Relaxed structures from a DFT study of Si on Ga's site at the threading screw (c-type) dislocation in GaN (P63mc)

They can include metastable forms and reference structures, such as a clean host or a free molecule. Learned potentials proposed many of the starting structures, and made any amorphous part.

The defect in the dipole's cell (Ga335N336Si, net moment 1 μB), relaxed in r2SCAN:
672
Lattice="17.5781 -19.2567 2.5678 20.6375 19.2567 -2.5087 0 0 10.3674" pbc="T T T"
N 15.378 13.296 -1.413
N 16.967 10.53 -1.35
N 23.316 10.556 -1.301
N 24.894 13.328 -1.291
N 20.143 10.545 -1.248
N 18.549 13.304 -1.202
N 21.721 13.32 -1.166
N 20.112 16.083 -0.961
N 23.287 16.093 -0.996
Ga 13.751 8.693 -0.927
Ga 26.526 8.724 -0.875
Ga 15.346 11.448 -0.816
Ga 15.347 5.946 -0.664
Ga 24.939 5.972 -0.663
Ga 16.944 8.698 -0.691
Ga 23.336 8.72 -0.662
Ga 24.926 11.475 -0.729
Ga 20.14 8.711 -0.6
Ga 18.539 11.452 -0.628
Ga 21.733 11.466 -0.6
Ga 16.935 14.2 -0.592
Ga 18.546 5.96 -0.511
Ga 21.742 5.972 -0.508
Ga 20.126 14.211 -0.472
Ga 23.319 14.222 -0.513
N 4.241 3.239 -0.252
Ga 16.958 3.211 -0.329
Ga 20.152 3.222 -0.276
Ga 23.343 3.236 -0.337
Ga 18.51 16.959 -0.264
Ga 21.698 16.966 -0.234
Ga 12.196 0.462 0.019
Ga 15.386 0.468 -0.009
Ga 18.573 0.471 0.005
Ga 21.748 0.481 0.015
Ga 24.904 0.508 -0.007
N 32.81 3.303 0.034
N 7.49 3.227 0.056
N 9.258 0.389 0.233
Ga 2.623 2.287 0.229
Ga 23.384 -2.266 0.379
Ga 5.821 2.285 0.351
Ga 34.416 2.278 0.392
N 28.25 -3.175 0.463
Ga 13.825 -2.28 0.483
N 9.05 5.946 0.497
N 31.225 5.997 0.514
Ga 26.561 -2.247 0.608
N 29.54 3.29 0.727
N 10.619 8.698 0.687
Ga 24.978 -5.024 0.775
N 8.944 -3.142 0.778
N 10.737 3.211 0.803
N 29.652 8.747 0.756
N 7.428 -5.922 0.924
Ga 12.242 -5.018 0.913
Ga 10.631 -2.24 0.939
Ga 9.047 2.383 0.869
Ga 31.265 2.483 0.909
Ga 7.391 5.029 0.869
Ga 32.889 5.085 0.887
N 12.221 5.94 0.965
N 28.042 6 0.954
N 13.793 8.691 1.029
Ga 26.567 -7.79 1.07
N 31.373 -3.171 1.111
Ga 8.984 7.774 1.143
N 26.477 8.745 1.08
N 15.391 11.434 1.138
Ga 10.649 -7.764 1.152
Ga 28.151 -5.006 1.171
N 24.896 11.501 1.226
N 5.809 -3.162 1.315
N 15.374 5.916 1.293
N 24.907 5.953 1.293
N 16.966 8.682 1.263
N 23.316 8.719 1.292
N 18.556 11.456 1.325
Ga 29.739 -7.797 1.432
Ga 9.06 -4.98 1.367
N 13.801 3.135 1.434
N 26.501 3.172 1.362
Ga 10.582 5.021 1.385
Ga 29.687 5.092 1.373
N 18.555 5.929 1.444
N 21.735 5.943 1.447
N 20.142 8.701 1.353
N 21.726 11.477 1.353
N 16.98 14.212 1.361
N 23.306 14.254 1.441
Ga 7.476 -7.768 1.507
N 34.521 -3.183 1.492
Ga 29.747 -2.203 1.519
Ga 12.163 7.782 1.528
N 20.138 14.234 1.482
N 16.975 3.163 1.628
N 23.34 3.18 1.62
Ga 28.104 7.827 1.568
Ga 13.757 10.53 1.633
Ga 31.326 -5.039 1.656
N 7.157 -0.37 1.662
N 28.267 0.362 1.667
N 20.159 3.176 1.68
Ga 26.518 10.576 1.725
N 18.551 16.994 1.69
N 21.712 17.003 1.72
Ga 5.873 -5.029 1.786
N 1.011 -0.407 1.846
N 4.156 -0.389 1.802
N 32.854 -0.388 1.817
Ga 26.532 5.055 1.838
Ga 15.348 7.778 1.831
Ga 15.37 13.249 1.82
Ga 7.392 -2.251 1.889
N 36.049 -0.406 1.899
N 15.415 0.395 1.947
Ga 28.138 2.299 1.865
Ga 13.752 5.025 1.863
Ga 24.932 7.81 1.859
Ga 16.952 10.521 1.881
Ga 23.334 10.558 1.928
Ga 24.925 13.322 1.937
N 29.55 -0.284 2.031
N 12.25 0.289 1.974
N 18.592 0.418 1.96
N 21.78 0.424 1.972
N 24.982 0.413 1.956
Ga 18.547 7.786 1.992
Ga 21.741 7.801 2.003
Ga 20.143 10.541 1.982
Ga 18.546 13.278 2.026
Ga 32.905 -2.298 2.117
Ga 12.23 2.219 2.051
Ga 16.952 5.039 2.094
Ga 23.342 5.057 2.091
Ga 21.733 13.3 2.062
Ga 4.243 -2.278 2.184
N 2.611 2.352 2.185
Ga 20.149 5.048 2.163
Ga 23.319 16.058 2.231
N 15.377 -16.031 2.317
N 18.598 -16.025 2.251
N 17.018 -2.335 2.278
N 20.211 -2.325 2.26
N 23.414 -2.324 2.337
Ga 8.801 0.344 2.307
Ga 15.383 2.288 2.315
Ga 24.948 2.314 2.291
N 5.799 2.38 2.3
Ga 20.127 16.04 2.266
N 13.837 -2.358 2.434
Ga 18.568 2.299 2.396
Ga 21.757 2.308 2.397
N 34.413 2.361 2.354
N 16.999 -13.287 2.509
N 20.208 -13.286 2.51
N 18.616 -5.068 2.485
N 21.813 -5.064 2.53
N 18.609 -10.547 2.609
N 17.015 -7.805 2.633
N 20.213 -7.806 2.616
N 15.42 -5.075 2.587
N 26.647 -2.343 2.584
Ga 2.591 0.462 2.584
Ga 5.71 0.474 2.582
Ga 31.339 0.632 2.564
N 13.805 -13.255 2.671
N 23.422 -13.293 2.688
N 15.411 -10.536 2.692
N 21.814 -10.548 2.682
N 23.413 -7.804 2.75
N 25.009 -5.055 2.73
Ga 17.007 -0.451 2.699
Ga 20.186 -0.445 2.702
Ga 23.375 -0.434 2.728
Ga 26.583 -0.428 2.737
Ga 34.459 0.448 2.653
Ga 37.641 0.453 2.656
Ga 16.999 -16.975 2.801
N 13.814 -7.806 2.803
Ga 13.845 -0.457 2.752
N 8.961 2.27 2.825
N 7.42 5.058 2.822
N 32.856 5.121 2.842
N 25.015 -10.556 2.91
N 12.202 -10.521 2.927
N 12.232 -5.085 2.865
N 10.678 -2.418 2.899
N 31.182 2.564 2.872
N 26.601 -7.805 3.026
Ga 18.617 -3.199 2.977
Ga 21.803 -3.191 3.011
Ga 4.196 3.211 2.973
Ga 15.414 -14.223 3.136
Ga 18.603 -14.223 3.061
Ga 21.789 -14.223 3.145
N 10.608 -7.761 3.109
N 28.2 -5.07 3.128
Ga 15.444 -3.206 3.068
Ga 10.714 -0.532 3.105
N 9.03 7.763 3.101
Ga 17.016 -11.468 3.243
Ga 20.2 -11.467 3.24
Ga 17.029 -5.955 3.206
Ga 20.209 -5.951 3.18
Ga 24.999 -3.171 3.178
Ga 15.434 -8.708 3.349
Ga 18.614 -8.711 3.258
Ga 21.796 -8.709 3.32
Ga 23.389 -5.946 3.304
N 9.008 -4.986 3.328
Ga 7.373 3.177 3.268
Ga 32.893 3.255 3.308
N 10.627 4.969 3.347
N 29.611 5.09 3.328
Ga 23.382 -11.471 3.398
Ga 13.836 -11.443 3.403
N 29.785 -7.806 3.389
Ga 13.854 -5.966 3.389
Ga 12.301 -3.235 3.366
Ga 24.973 -8.717 3.53
N 7.43 -7.746 3.464
N 29.928 -2.486 3.464
N 12.204 7.748 3.486
N 28.06 7.819 3.525
Ga 12.24 -8.69 3.582
Ga 26.555 -5.959 3.591
N 31.417 -5.095 3.608
N 13.79 10.522 3.589
Ga 10.65 -11.44 3.707
Ga 10.654 -5.925 3.733
N 5.841 -4.976 3.744
Ga 28.19 -3.238 3.679
Ga 8.978 5.921 3.721
Ga 31.286 5.97 3.738
N 26.484 10.574 3.681
N 7.426 -2.169 3.847
N 27.973 2.251 3.824
N 13.797 4.984 3.82
N 26.468 5.041 3.796
N 15.378 7.76 3.787
N 24.898 7.801 3.814
N 16.967 10.529 3.835
N 15.378 13.293 3.774
Ga 9.061 -8.681 3.915
Ga 28.15 -8.72 3.858
Ga 29.621 3.263 3.947
N 18.556 7.775 3.946
Ga 10.572 8.693 3.914
N 20.143 10.545 3.935
N 23.314 10.56 3.883
N 24.893 13.332 3.893
Ga 29.75 -5.975 4.012
Ga 9.077 -3.16 3.982
N 12.242 2.177 3.995
Ga 10.563 3.135 3.996
N 16.97 5.01 4.048
N 23.31 5.036 4.045
N 21.729 7.79 3.956
Ga 29.7 8.734 3.983
N 18.552 13.3 3.979
N 21.722 13.32 4.017
N 32.997 -2.285 4.062
N 4.251 -2.231 4.14
Ga 29.76 -0.681 4.076
N 20.144 5.025 4.116
Ga 7.475 -5.923 4.152
N 24.88 2.281 4.244
Ga 12.154 5.927 4.192
Ga 28.097 6 4.195
N 20.117 16.079 4.223
N 23.289 16.094 4.188
N 15.385 2.247 4.269
Ga 13.75 8.693 4.257
Ga 26.516 8.74 4.312
Ga 31.398 -3.311 4.363
N 18.562 2.265 4.35
N 21.733 2.274 4.351
Ga 15.346 11.445 4.369
Ga 5.892 -3.173 4.54
N 2.641 0.502 4.537
N 5.845 0.535 4.514
Ga 15.346 5.946 4.52
Ga 24.925 5.984 4.521
Ga 16.943 8.698 4.493
Ga 23.331 8.725 4.522
Ga 24.922 11.481 4.456
N 31.33 0.405 4.583
N 34.51 0.492 4.604
N 37.673 0.493 4.611
Ga 26.514 3.247 4.589
Ga 20.138 8.711 4.584
Ga 18.539 11.45 4.555
Ga 21.732 11.467 4.584
Ga 16.941 14.193 4.59
Ga 34.533 -3.242 4.715
N 13.777 -0.506 4.708
N 16.979 -0.489 4.654
N 20.161 -0.482 4.656
N 23.317 -0.481 4.68
N 26.406 -0.483 4.699
Ga 13.744 3.198 4.657
Ga 18.544 5.96 4.673
Ga 21.736 5.974 4.676
Ga 20.127 14.208 4.713
Ga 23.318 14.223 4.671
N 16.993 -16.914 4.758
Ga 23.329 3.241 4.848
N 18.6 -3.224 4.932
Ga 7.502 -0.402 4.901
Ga 28.023 0.495 4.918
N 4.246 3.24 4.931
Ga 16.955 3.212 4.855
Ga 20.147 3.223 4.907
Ga 18.516 16.95 4.923
N 18.601 -14.174 5.016
N 15.393 -3.227 5.024
N 21.803 -3.224 4.967
Ga 32.913 -0.514 5.003
Ga 4.253 -0.448 5.036
Ga 21.7 16.965 4.95
N 15.401 -14.175 5.092
N 21.798 -14.168 5.099
N 20.212 -5.964 5.135
N 25.01 -3.223 5.138
Ga 1.053 -0.461 5.074
Ga 36.084 -0.476 5.126
N 10.462 -0.403 5.086
N 17.006 -11.439 5.197
N 20.207 -11.439 5.193
N 18.61 -8.701 5.211
N 17.007 -5.961 5.16
Ga 12.196 0.463 5.202
Ga 15.385 0.468 5.175
Ga 18.57 0.471 5.188
Ga 21.74 0.482 5.198
Ga 24.884 0.512 5.172
N 7.492 3.228 5.239
N 15.407 -8.694 5.303
N 21.813 -8.706 5.274
N 13.796 -5.955 5.345
N 23.416 -5.967 5.261
N 12.166 -3.2 5.33
N 32.848 3.234 5.253
N 23.409 -11.452 5.353
N 13.809 -11.42 5.358
N 9.26 0.39 5.417
Ga 2.63 2.288 5.413
Ga 15.404 -16.058 5.534
Ga 18.593 -16.051 5.477
N 12.199 -8.688 5.539
N 25.012 -8.724 5.487
Ga 17.008 -2.281 5.507
Ga 20.195 -2.278 5.488
Ga 5.824 2.285 5.535
N 26.611 -5.97 5.55
N 28.224 -3.197 5.64
Ga 23.378 -2.265 5.561
Ga 34.479 2.255 5.582
Ga 17.011 -13.3 5.737
Ga 20.191 -13.297 5.739
N 10.607 -11.441 5.664
N 10.589 -5.926 5.692
Ga 18.612 -5.032 5.715
Ga 13.825 -2.279 5.667
N 9.051 5.945 5.68
N 31.236 5.969 5.695
Ga 18.608 -10.543 5.839
N 28.196 -8.734 5.815
Ga 20.204 -7.787 5.846
Ga 15.427 -5.033 5.818
Ga 21.796 -5.03 5.759
Ga 26.549 -2.242 5.78
Ga 31.279 2.25 5.827
Ga 13.844 -13.274 5.904
Ga 23.374 -13.305 5.914
Ga 15.43 -10.533 5.925
Ga 21.792 -10.545 5.911
N 9.018 -8.686 5.871
Ga 17.021 -7.784 5.865
N 29.595 3.2 5.895
N 10.619 8.697 5.87
N 29.658 8.734 5.94
Ga 13.834 -7.781 6.034
Ga 23.388 -7.79 5.978
N 29.788 -5.962 5.971
Ga 24.974 -5.024 5.957
N 8.944 -3.14 5.962
N 10.738 3.211 5.987
Ga 24.976 -10.56 6.138
N 7.427 -5.918 6.108
Ga 12.243 -5.016 6.097
Ga 10.632 -2.239 6.123
Ga 9.048 2.384 6.053
Ga 7.391 5.029 6.053
Ga 32.885 5.037 6.07
N 12.222 5.94 6.149
Ga 12.24 -10.529 6.156
N 28.074 5.962 6.151
N 13.793 8.691 6.213
Ga 10.649 -7.76 6.336
Ga 26.563 -7.796 6.253
Ga 28.138 -5.028 6.349
N 31.372 -3.175 6.303
Ga 8.984 7.773 6.327
N 26.489 8.731 6.267
N 15.387 11.438 6.323
N 16.965 8.683 6.447
N 24.9 11.497 6.411
N 5.81 -3.16 6.499
Ga 29.722 5.018 6.546
N 15.374 5.916 6.477
N 24.914 5.947 6.478
N 20.144 8.699 6.537
N 23.319 8.716 6.477
N 18.558 11.451 6.508
N 21.728 11.476 6.538
N 16.984 14.196 6.542
Ga 29.738 -7.799 6.615
Ga 9.06 -4.978 6.551
Ga 29.695 -2.274 6.628
N 13.801 3.134 6.618
N 26.516 3.157 6.551
Ga 10.582 5.02 6.569
N 18.556 5.929 6.628
N 21.737 5.942 6.631
N 23.307 14.253 6.626
Ga 7.475 -7.762 6.691
N 34.533 -3.195 6.668
Ga 12.163 7.781 6.712
N 20.137 14.234 6.667
Ga 31.324 -5.047 6.844
N 7.159 -0.368 6.846
N 16.975 3.163 6.812
N 23.341 3.179 6.805
Ga 28.118 7.805 6.752
Ga 13.755 10.53 6.817
N 28.201 0.339 6.898
N 20.159 3.176 6.864
Ga 26.523 10.567 6.909
N 18.541 16.993 6.877
N 21.707 17.003 6.905
Ga 5.872 -5.027 6.97
N 1.021 -0.409 7.03
N 4.16 -0.389 6.987
N 32.948 -0.416 6.956
Ga 13.753 5.024 7.046
Ga 26.54 5.045 7.022
Ga 15.348 7.778 7.015
Ga 24.936 7.805 7.043
Ga 15.362 13.257 7.002
Ga 7.393 -2.25 7.072
N 36.075 -0.417 7.088
N 15.414 0.394 7.131
N 18.59 0.418 7.144
N 24.967 0.409 7.137
Ga 28.156 2.287 7.066
Ga 16.95 10.524 7.064
Ga 23.336 10.556 7.112
Ga 24.926 13.32 7.121
N 12.25 0.289 7.158
N 21.774 0.424 7.155
Ga 12.23 2.218 7.235
Ga 18.547 7.787 7.176
Ga 21.743 7.799 7.187
Ga 20.144 10.538 7.167
Ga 18.548 13.271 7.211
Ga 21.732 13.3 7.246
Ga 32.925 -2.317 7.296
N 29.474 -0.348 7.251
Ga 16.953 5.039 7.278
Ga 20.15 5.049 7.347
Ga 23.345 5.055 7.276
N 18.61 -16.021 7.433
Ga 4.244 -2.278 7.368
N 20.207 -2.326 7.444
N 2.617 2.352 7.369
Ga 23.316 16.059 7.415
N 15.402 -16.025 7.492
N 17.016 -2.335 7.462
N 23.405 -2.325 7.521
Ga 8.802 0.344 7.491
Ga 15.383 2.287 7.498
Ga 24.949 2.311 7.474
N 34.457 2.336 7.543
N 5.802 2.38 7.484
Ga 20.122 16.043 7.451
N 13.836 -2.359 7.619
Ga 18.567 2.299 7.58
Ga 21.757 2.308 7.582
N 17.002 -13.286 7.693
N 20.21 -13.285 7.694
N 18.614 -5.069 7.669
N 21.81 -5.065 7.714
N 18.608 -10.547 7.792
N 17.012 -7.808 7.818
N 20.212 -7.807 7.799
N 15.419 -5.077 7.771
N 26.625 -2.352 7.76
Ga 2.596 0.462 7.769
Ga 5.712 0.475 7.766
Ga 31.444 0.461 7.751
Ga 37.653 0.452 7.842
N 13.8 -13.277 7.859
N 23.423 -13.293 7.872
N 15.407 -10.543 7.878
N 21.814 -10.548 7.865
N 23.411 -7.806 7.933
N 25.004 -5.06 7.913
Ga 13.845 -0.457 7.936
Ga 17.006 -0.452 7.883
Ga 20.183 -0.445 7.886
Ga 23.366 -0.435 7.914
Ga 26.546 -0.44 7.932
Ga 34.493 0.432 7.852
N 31.274 2.333 7.865
Ga 17.017 -16.974 7.982
N 13.813 -7.81 7.987
N 12.231 -5.087 8.049
N 8.963 2.271 8.009
N 7.421 5.059 8.006
N 32.851 5.079 8.018
N 25.014 -10.558 8.094
N 12.201 -10.531 8.112
N 10.677 -2.419 8.083
Ga 18.606 -14.221 8.245
N 26.597 -7.812 8.209
Ga 18.615 -3.2 8.161
Ga 21.797 -3.192 8.195
Ga 4.199 3.212 8.158
Ga 15.42 -14.226 8.321
Ga 21.791 -14.222 8.329
N 10.609 -7.766 8.293
N 28.187 -5.084 8.308
Ga 15.443 -3.207 8.252
Ga 10.714 -0.533 8.29
N 9.031 7.763 8.285
Ga 17.017 -11.469 8.427
Ga 20.2 -11.467 8.424
Ga 18.613 -8.711 8.442
Ga 17.028 -5.957 8.39
Ga 20.206 -5.953 8.364
Ga 24.983 -3.178 8.363
Ga 32.878 3.194 8.433
Ga 15.432 -8.713 8.533
Ga 21.795 -8.71 8.504
Ga 23.385 -5.949 8.488
N 9.008 -4.987 8.512
Ga 7.375 3.178 8.452
N 10.627 4.969 8.531
N 29.657 4.995 8.505
Ga 13.832 -11.458 8.587
Ga 23.382 -11.472 8.582
N 7.433 -7.751 8.648
N 29.783 -7.806 8.571
Ga 13.853 -5.969 8.573
Ga 12.3 -3.236 8.551
N 29.851 -2.491 8.619
Ga 24.97 -8.72 8.715
N 12.205 7.748 8.67
N 28.076 7.786 8.707
Ga 12.239 -8.698 8.766
Ga 26.545 -5.969 8.779
N 31.398 -5.081 8.793
N 13.791 10.523 8.773
Ga 10.653 -11.462 8.889
Ga 10.653 -5.928 8.917
N 5.842 -4.978 8.928
Ga 28.126 -3.266 8.869
Ga 8.978 5.922 8.905
Ga 31.294 5.946 8.921
N 26.49 10.562 8.864
Ga 28.148 -8.722 9.042
N 7.425 -2.169 9.031
Si 29.719 -0.809 9.018
N 28.023 2.202 9.025
N 13.798 4.984 9.004
N 26.483 5.015 8.977
N 15.379 7.76 8.971
N 24.905 7.79 8.997
Ga 9.063 -8.69 9.098
Ga 29.693 3.16 9.141
N 18.557 7.775 9.129
N 21.732 7.788 9.14
Ga 10.573 8.694 9.098
Ga 29.742 -5.978 9.2
Ga 9.076 -3.161 9.166
N 33.011 -2.335 9.235
N 12.243 2.177 9.179
Ga 10.564 3.136 9.18
N 16.971 5.01 9.232
N 23.318 5.032 9.229
Ga 29.704 8.723 9.166
Ga 7.475 -5.927 9.335
N 4.249 -2.231 9.324
N 20.147 5.024 9.3
N 24.898 2.273 9.425
Ga 12.155 5.928 9.376
Ga 28.122 5.957 9.368
Ga 31.38 -3.292 9.545
N 31.168 -0.117 9.517
N 15.387 2.247 9.452
N 18.566 2.265 9.534
N 21.741 2.273 9.536
Ga 5.89 -3.173 9.723
N 2.629 0.501 9.722
N 5.84 0.535 9.699
N 16.981 -0.489 9.838
N 20.166 -0.482 9.84
N 34.418 0.479 9.808
N 37.643 0.49 9.797
Ga 13.745 3.198 9.84
Ga 26.546 3.22 9.773
N 17.006 -16.916 9.941
Ga 34.534 -3.263 9.901
N 13.777 -0.506 9.892
N 23.329 -0.48 9.867
N 26.425 -0.492 9.891
N 18.602 -3.224 10.116
Ga 7.499 -0.402 10.085
Ga 28.095 0.418 10.074
N 18.603 -14.174 10.2
N 15.394 -3.228 10.208
N 21.807 -3.223 10.152
Ga 32.832 -0.562 10.217
Ga 4.246 -0.448 10.22
N 15.405 -14.18 10.277
N 21.799 -14.167 10.283
N 17.006 -5.963 10.344
N 20.212 -5.963 10.319
N 25.016 -3.224 10.324
Ga 1.035 -0.459 10.258
Ga 36.041 -0.471 10.31
N 10.461 -0.403 10.271
N 17.006 -11.44 10.381
N 20.207 -11.438 10.377
N 18.61 -8.702 10.395
N 23.418 -5.967 10.445
N 23.41 -11.451 10.537
N 13.805 -11.436 10.541
N 15.405 -8.698 10.487
N 21.814 -8.706 10.458
N 13.796 -5.957 10.529
N 12.166 -3.201 10.514
Ga 15.418 -16.061 10.726
Ga 18.599 -16.051 10.662
N 12.199 -8.696 10.722
N 25.015 -8.721 10.671
N 26.619 -5.963 10.737
Ga 17.009 -2.281 10.691
Ga 20.197 -2.278 10.672
N 10.609 -11.462 10.846
Ga 17.012 -13.301 10.922
Ga 20.192 -13.296 10.923
N 10.589 -5.929 10.876
Ga 18.612 -5.032 10.898
Ga 21.798 -5.03 10.943
Ga 18.607 -10.543 11.023
N 28.198 -8.733 10.999
Ga 17.02 -7.787 11.048
Ga 20.204 -7.787 11.029
Ga 15.426 -5.034 11.001
Ga 13.836 -13.295 11.082
Ga 23.375 -13.304 11.098
Ga 15.426 -10.54 11.107
Ga 21.792 -10.545 11.095
N 9.02 -8.696 11.054
Ga 13.833 -7.785 11.217
Ga 23.389 -7.79 11.163
N 29.79 -5.962 11.156
Ga 24.978 -10.558 11.322
Ga 12.239 -10.538 11.338
